Relaxed structures: F-43m CdS(110) on Imma MgB7(010)

2 cells of CdS(110) on 1 of MgB7(010), with [001] along [100]; the film is strained by +1.6% and −2.4% in the plane and +0.1% along its normal. The learned potential PET-MAD placed the film on the substrate, for up to three pairs of terminations. DFT then relaxed up to 6 Å on each side of the interface, with the rest of the substrate held and the rest of the film rigid, and the same atoms of each slab alone.

The interface (112 B, 22 Cd, 16 Mg and 22 S atoms), relaxed in r2SCAN+rVV10:
172
Lattice="5.9545 0 0 0 8.0925 0 0 0 56" pbc="T T F"
Mg 4.498 1.989 6.525
Mg 5.935 5.217 6.996
B 5.944 7.854 7.439
B 3 4.261 7.509
B 0.029 3.065 7.751
B 2.958 0.984 7.897
B 0.026 1.389 8.197
B 2.97 2.672 8.2
B 4.498 0.346 8.294
B 1.458 0.353 8.29
B 1.521 3.699 8.295
B 4.454 3.698 8.325
B 2.051 5.392 8.487
B 3.911 5.39 8.498
B 0.949 6.776 8.511
B 5.014 6.773 8.518
B 0.932 1.325 9.782
B 5.027 1.327 9.794
B 2.05 2.719 9.794
B 3.91 2.719 9.813
B 1.515 4.409 9.957
B 4.447 4.406 9.972
B 2.979 5.47 10.009
B 0.001 6.676 10.024
B 1.471 7.732 9.958
B 4.482 7.734 9.964
B 0.002 4.97 10.643
B 2.977 7.168 10.648
B 0.001 0.204 10.86
B 2.977 3.841 10.861
Mg 2.977 1.097 11.726
Mg 0 2.95 11.726
Mg 1.489 6.069 11.726
Mg 4.466 6.069 11.726
B 0 0.198 12.597
B 2.977 3.848 12.597
B 0 4.98 12.853
B 2.977 7.159 12.853
B 1.506 4.408 13.515
B 4.448 4.408 13.515
B 2.977 5.473 13.469
B 0 6.666 13.469
B 1.471 7.731 13.515
B 4.484 7.731 13.515
B 0.927 1.322 13.664
B 5.027 1.322 13.664
B 2.05 2.724 13.664
B 3.904 2.724 13.664
B 2.05 5.368 14.996
B 3.904 5.368 14.996
B 0.927 6.771 14.996
B 5.027 6.771 14.996
B 1.471 0.361 15.144
B 4.484 0.361 15.144
B 1.506 3.685 15.144
B 4.448 3.685 15.144
B 0 1.427 15.191
B 2.977 2.619 15.191
B 2.977 0.934 15.806
B 0 3.113 15.806
B 2.977 4.244 16.063
B 0 7.894 16.063
Mg 1.489 2.023 16.934
Mg 4.466 2.023 16.934
Mg 0 5.143 16.934
Mg 2.977 6.996 16.934
B 2.977 4.244 17.805
B 0 7.894 17.805
B 2.977 0.934 18.061
B 0 3.113 18.061
B 1.471 0.361 18.723
B 4.483 0.361 18.723
B 0 1.427 18.677
B 2.977 2.619 18.677
B 1.506 3.685 18.723
B 4.448 3.685 18.723
B 2.05 5.368 18.872
B 3.904 5.368 18.872
B 0.927 6.771 18.872
B 5.027 6.771 18.872
B 0.927 1.322 20.204
B 5.027 1.322 20.204
B 2.05 2.724 20.204
B 3.904 2.724 20.204
B 1.506 4.408 20.352
B 4.448 4.408 20.352
B 2.977 5.473 20.399
B 0 6.666 20.399
B 1.471 7.731 20.352
B 4.483 7.731 20.352
B 0 4.98 21.014
B 2.977 7.159 21.014
B 0 0.198 21.271
B 2.977 3.848 21.271
Mg 2.977 1.097 22.142
Mg 0 2.95 22.142
Mg 1.489 6.069 22.142
Mg 4.466 6.069 22.142
B 0.008 0.216 23.024
B 2.975 3.823 23.02
B 0.001 4.975 23.252
B 2.98 7.161 23.267
B 1.5 4.401 23.928
B 4.451 4.405 23.925
B 2.977 5.452 23.859
B 0.004 6.669 23.87
B 1.473 7.736 23.935
B 4.494 7.736 23.93
B 0.93 1.327 24.123
B 5.039 1.328 24.114
B 2.046 2.724 24.122
B 3.917 2.726 24.114
B 2.03 5.363 25.358
B 3.927 5.365 25.355
B 0.926 6.751 25.387
B 5.023 6.753 25.381
B 1.44 0.357 25.589
B 4.517 0.364 25.569
B 1.487 3.696 25.591
B 4.473 3.688 25.579
B 5.944 1.413 25.694
B 3.002 2.672 25.657
B 3.009 1.008 26.057
B 5.938 3.07 26.217
B 2.976 4.289 26.399
B 5.949 7.853 26.434
Mg 2.926 6.939 26.939
Mg 1.572 2.153 27.492
S 3.077 4.75 28.326
Cd 5.191 3.26 28.395
S 3.217 0.722 28.631
Cd 5.715 7.524 28.605
Cd 1.796 4.576 30.63
Cd 1.921 0.622 30.825
S 0.282 2.58 30.753
S 0.378 6.67 30.834
S 3.265 4.66 32.726
Cd 4.843 2.691 32.831
Cd 4.798 6.66 32.843
S 3.365 0.636 32.858
Cd 1.865 0.616 34.88
S 0.345 2.64 34.879
Cd 1.865 4.662 34.88
S 0.345 6.686 34.879
S 3.322 0.617 36.953
Cd 4.843 2.639 36.954
S 3.322 4.663 36.953
Cd 4.843 6.685 36.954
Cd 1.865 0.616 39.029
S 0.345 2.64 39.028
Cd 1.865 4.662 39.029
S 0.345 6.686 39.028
S 3.322 0.617 41.102
Cd 4.843 2.639 41.103
S 3.322 4.663 41.102
Cd 4.843 6.685 41.103
Cd 1.865 0.616 43.177
S 0.345 2.64 43.176
Cd 1.865 4.662 43.177
S 0.345 6.686 43.176
Cd 4.793 2.653 45.186
Cd 4.793 6.699 45.186
S 3.276 0.631 45.283
S 3.276 4.677 45.283
S 0.33 2.667 47.246
S 0.33 6.713 47.246
Cd 1.841 0.643 47.436
Cd 1.841 4.69 47.436
Cd 4.405 2.67 48.855
Cd 4.405 6.717 48.855
S 3.201 0.646 49.533
S 3.201 4.693 49.533

The strained slab of F-43m CdS(110) alone (22 Cd and 22 S atoms), relaxed in r2SCAN+rVV10:
44
Lattice="5.9545 0 0 0 8.0925 0 0 0 34.56" pbc="T T F"
S 3.275 0.622 6.775
S 3.275 4.668 6.775
Cd 4.481 2.646 7.446
Cd 4.482 6.692 7.446
Cd 1.917 0.62 8.875
Cd 1.917 4.667 8.875
S 0.404 2.643 9.059
S 0.404 6.689 9.059
S 3.352 0.614 11.026
S 3.352 4.66 11.026
Cd 4.869 2.636 11.12
Cd 4.869 6.683 11.12
Cd 1.94 0.608 13.133
S 0.419 2.631 13.132
Cd 1.94 4.654 13.133
S 0.419 6.678 13.132
S 3.397 0.608 15.206
Cd 4.917 2.631 15.207
S 3.397 4.654 15.206
Cd 4.917 6.677 15.207
Cd 1.94 0.608 17.281
S 0.419 2.631 17.28
Cd 1.94 4.654 17.281
S 0.419 6.678 17.28
S 3.397 0.608 19.354
Cd 4.917 2.631 19.355
S 3.397 4.654 19.354
Cd 4.917 6.677 19.355
Cd 1.94 0.608 21.429
S 0.419 2.631 21.428
Cd 1.94 4.654 21.429
S 0.419 6.678 21.428
Cd 4.868 2.644 23.438
Cd 4.868 6.691 23.438
S 3.35 0.623 23.535
S 3.35 4.669 23.535
S 0.404 2.659 25.498
S 0.404 6.705 25.498
Cd 1.915 0.635 25.688
Cd 1.915 4.681 25.688
Cd 4.48 2.662 27.107
Cd 4.48 6.708 27.107
S 3.275 0.638 27.785
S 3.275 4.684 27.785
